Relaxed structures: P21/c BaO2H2(001) on Fd-3m Ge(111)

1 cell of BaO2H2(001) on 4 of Ge(111), with [100] along [1-21]; the film is strained by +3.5% and +2.7% in the plane and −2.3% along its normal. The learned potential PET-MAD placed the film on the substrate, for up to three pairs of terminations. DFT then relaxed up to 6 Å on each side of the interface, with the rest of the substrate held and the rest of the film rigid, and the same atoms of each slab alone.

The interface (16 Ba, 56 Ge, 36 H and 32 O atoms), relaxed in r2SCAN+rVV10:
140
Lattice="0 6.9296 0 -8.0016 0 0 0 0 56" pbc="T T F"
H -5.991 1.156 7.407
H -1.99 1.156 7.407
H -7.991 4.621 7.407
H -3.99 4.621 7.407
Ge -5.992 1.157 8.949
Ge -1.992 1.157 8.949
Ge -7.993 4.622 8.949
Ge -3.992 4.622 8.949
Ge -7.994 2.312 9.728
Ge -3.993 2.312 9.728
Ge -5.993 5.776 9.728
Ge -1.992 5.776 9.728
Ge -7.994 2.311 12.173
Ge -3.993 2.311 12.173
Ge -5.994 5.775 12.173
Ge -1.993 5.775 12.173
Ge -7.995 0.001 12.995
Ge -3.994 0.001 12.995
Ge -5.994 3.465 12.995
Ge -1.994 3.465 12.995
Ge -4.001 0 15.444
Ge 0 0 15.444
Ge -6.001 3.465 15.444
Ge -2 3.465 15.444
Ge -6.001 1.155 16.261
Ge -2 1.155 16.261
Ge -4.001 4.62 16.261
Ge 0 4.62 16.261
Ge -6.001 1.155 18.711
Ge -2 1.155 18.711
Ge -4.001 4.62 18.711
Ge 0 4.62 18.711
Ge -4.001 2.31 19.527
Ge 0 2.31 19.527
Ge -6.001 5.775 19.527
Ge -2 5.775 19.527
Ge -4.001 2.31 21.977
Ge 0 2.31 21.977
Ge -6.001 5.775 21.977
Ge -2 5.775 21.977
Ge -4.001 0 22.794
Ge 0 0 22.794
Ge -6.001 3.465 22.794
Ge -2 3.465 22.794
Ge -7.999 0.001 25.249
Ge -6 3.468 25.249
Ge -2.025 3.467 25.238
Ge -3.991 6.913 25.262
Ge -0.021 4.602 26.027
Ge -6 1.154 26.062
Ge -1.983 1.165 26.066
Ge -4.007 4.606 26.102
Ge -3.921 4.537 28.548
Ge -0.147 4.658 28.503
Ge -5.913 1.142 28.556
Ge -2.164 1.073 28.563
Ge -0.054 2.24 28.854
Ge -6.01 5.67 29.181
Ge -4.024 2.313 29.629
Ge -2.063 5.784 29.608
O -6.079 5.693 31.019
H -5.413 5.071 31.401
H -7.108 1.701 31.768
H -1.55 0.387 31.902
Ba -1.563 3.437 32.031
H -4.472 3.651 32.293
O -1.919 0.986 32.566
O -6.935 2.154 32.603
O -4.137 4.508 32.595
Ba -4.456 0.339 32.684
H -6.891 0.364 33.651
H -3.436 5.239 34.317
O -6.629 6.619 34.303
H -3.505 2.763 34.448
Ba -6.388 3.896 34.46
O -1.25 3.598 34.562
O -4.251 2.185 34.653
H -1.602 4.499 34.659
O -3.139 5.907 34.959
Ba -1.092 0.793 35.161
Ba -5.077 0.413 36.456
O -7.064 2.184 36.645
H -7.346 5.552 36.927
H -5.803 3.754 37.002
O -5.407 4.646 36.964
Ba -2.677 4.171 37.103
O -0.257 5.808 37.118
O -2.592 1.416 37.32
H -7.534 2.767 37.273
H -2.711 0.612 37.882
H -0.318 4.425 38.244
O -0.431 3.618 38.803
H -3.493 2.265 38.855
Ba -0.351 0.862 39.025
O -2.772 6.164 39.008
H -5.234 1.282 39.123
O -5.62 0.385 39.162
H -3.686 6.418 39.197
O -3.922 2.84 39.516
Ba -5.953 4.611 39.705
Ba -1.941 4.264 40.931
O -7.932 6.019 41.158
H -1.364 0.687 41.538
O -1.538 1.636 41.476
H -7.643 2.38 41.481
Ba -4.345 1.091 41.63
O -6.77 2.784 41.639
H -7.481 6.668 41.735
O -4.394 5.289 41.809
H -4.35 4.476 42.361
H -6.675 1.393 42.791
O -6.634 0.58 43.345
H -3.548 6.129 43.418
O -4.247 3.081 43.517
Ba -6.683 4.782 43.526
H -1.667 5.183 43.615
H -3.376 3.492 43.673
O -1.482 4.236 43.679
O -3.084 6.779 43.978
Ba -1.075 1.608 44.165
Ba -5.044 1.323 45.508
O -7.156 2.942 45.624
O -5.465 5.588 45.911
H -5.499 4.625 46.014
H -7.464 6.343 46.03
Ba -2.598 5.071 46.177
O -0.348 6.674 46.245
O -2.486 2.342 46.268
H -7.376 3.64 46.263
H -2.714 1.519 46.777
H -0.293 5.214 47.602
H -3.636 3.013 47.665
O -3.024 0.22 47.817
Ba -0.469 1.804 47.948
O -4.31 3.626 47.992
O -0.077 4.382 48.059
H -3.7 0.669 48.342
O -5.963 1.133 48.334
H -5.474 1.971 48.428
Ba -5.729 5.513 48.543

The strained slab of P21/c BaO2H2(001) alone (16 Ba, 32 H and 32 O atoms), relaxed in r2SCAN+rVV10:
80
Lattice="0 6.9296 0 -8.0016 0 0 0 0 30.24" pbc="T T F"
H -6.941 2.456 6.641
H -5.122 4.308 6.954
H -7.797 5.856 7.054
O -6.183 2.494 7.229
H -1.366 0.85 7.357
O -4.64 5.009 7.421
O -1.975 1.496 7.735
Ba -4.506 0.636 7.814
O -0.226 5.696 7.9
Ba -2.269 4.068 8.047
H -6.996 6.469 8.832
Ba -6.338 3.945 9.425
O -6.396 6.756 9.562
O -4.107 2.549 9.794
H -3.942 5.541 9.798
O -3.146 6.042 10.011
Ba -0.927 0.725 10.244
O -0.998 3.495 10.193
H -3.326 2.248 10.27
H -0.592 4.134 10.797
Ba -5.094 0.463 11.658
O -7.011 2.158 11.891
H -7.375 5.574 12.044
H -5.833 3.776 12.119
O -5.436 4.668 12.081
Ba -2.706 4.193 12.22
O -0.286 5.83 12.235
O -2.621 1.438 12.438
H -7.563 2.789 12.39
H -2.74 0.634 13
H -0.347 4.447 13.362
O -0.46 3.64 13.92
H -3.523 2.287 13.973
Ba -0.38 0.884 14.143
O -2.802 6.186 14.126
H -5.263 1.304 14.241
O -5.649 0.407 14.279
H -3.715 6.44 14.315
O -3.951 2.862 14.633
Ba -5.983 4.633 14.823
Ba -1.971 4.286 16.049
O -7.961 6.041 16.276
O -1.567 1.658 16.594
H -7.672 2.402 16.598
H -1.393 0.709 16.655
Ba -4.374 1.113 16.747
O -6.799 2.806 16.757
O -4.423 5.311 16.926
H -7.511 6.69 16.852
H -4.379 4.497 17.479
H -6.705 1.415 17.908
O -6.663 0.602 18.462
H -3.578 6.151 18.536
O -4.276 3.103 18.635
Ba -6.713 4.804 18.644
H -1.696 5.205 18.732
H -3.406 3.514 18.791
O -1.511 4.257 18.797
O -3.114 6.801 19.095
Ba -1.105 1.63 19.282
Ba -5.074 1.345 20.626
O -7.185 2.964 20.742
O -5.495 5.61 21.029
H -5.528 4.647 21.132
H -7.494 6.365 21.148
Ba -2.628 5.093 21.295
O -2.516 2.364 21.385
H -7.405 3.662 21.38
O -0.378 6.696 21.363
H -2.743 1.541 21.894
H -0.323 5.236 22.719
H -3.666 3.035 22.783
O -3.053 0.242 22.935
Ba -0.498 1.826 23.065
O -4.34 3.648 23.11
O -0.106 4.404 23.176
H -3.729 0.691 23.46
O -5.993 1.155 23.452
H -5.503 1.993 23.546
Ba -5.758 5.535 23.661
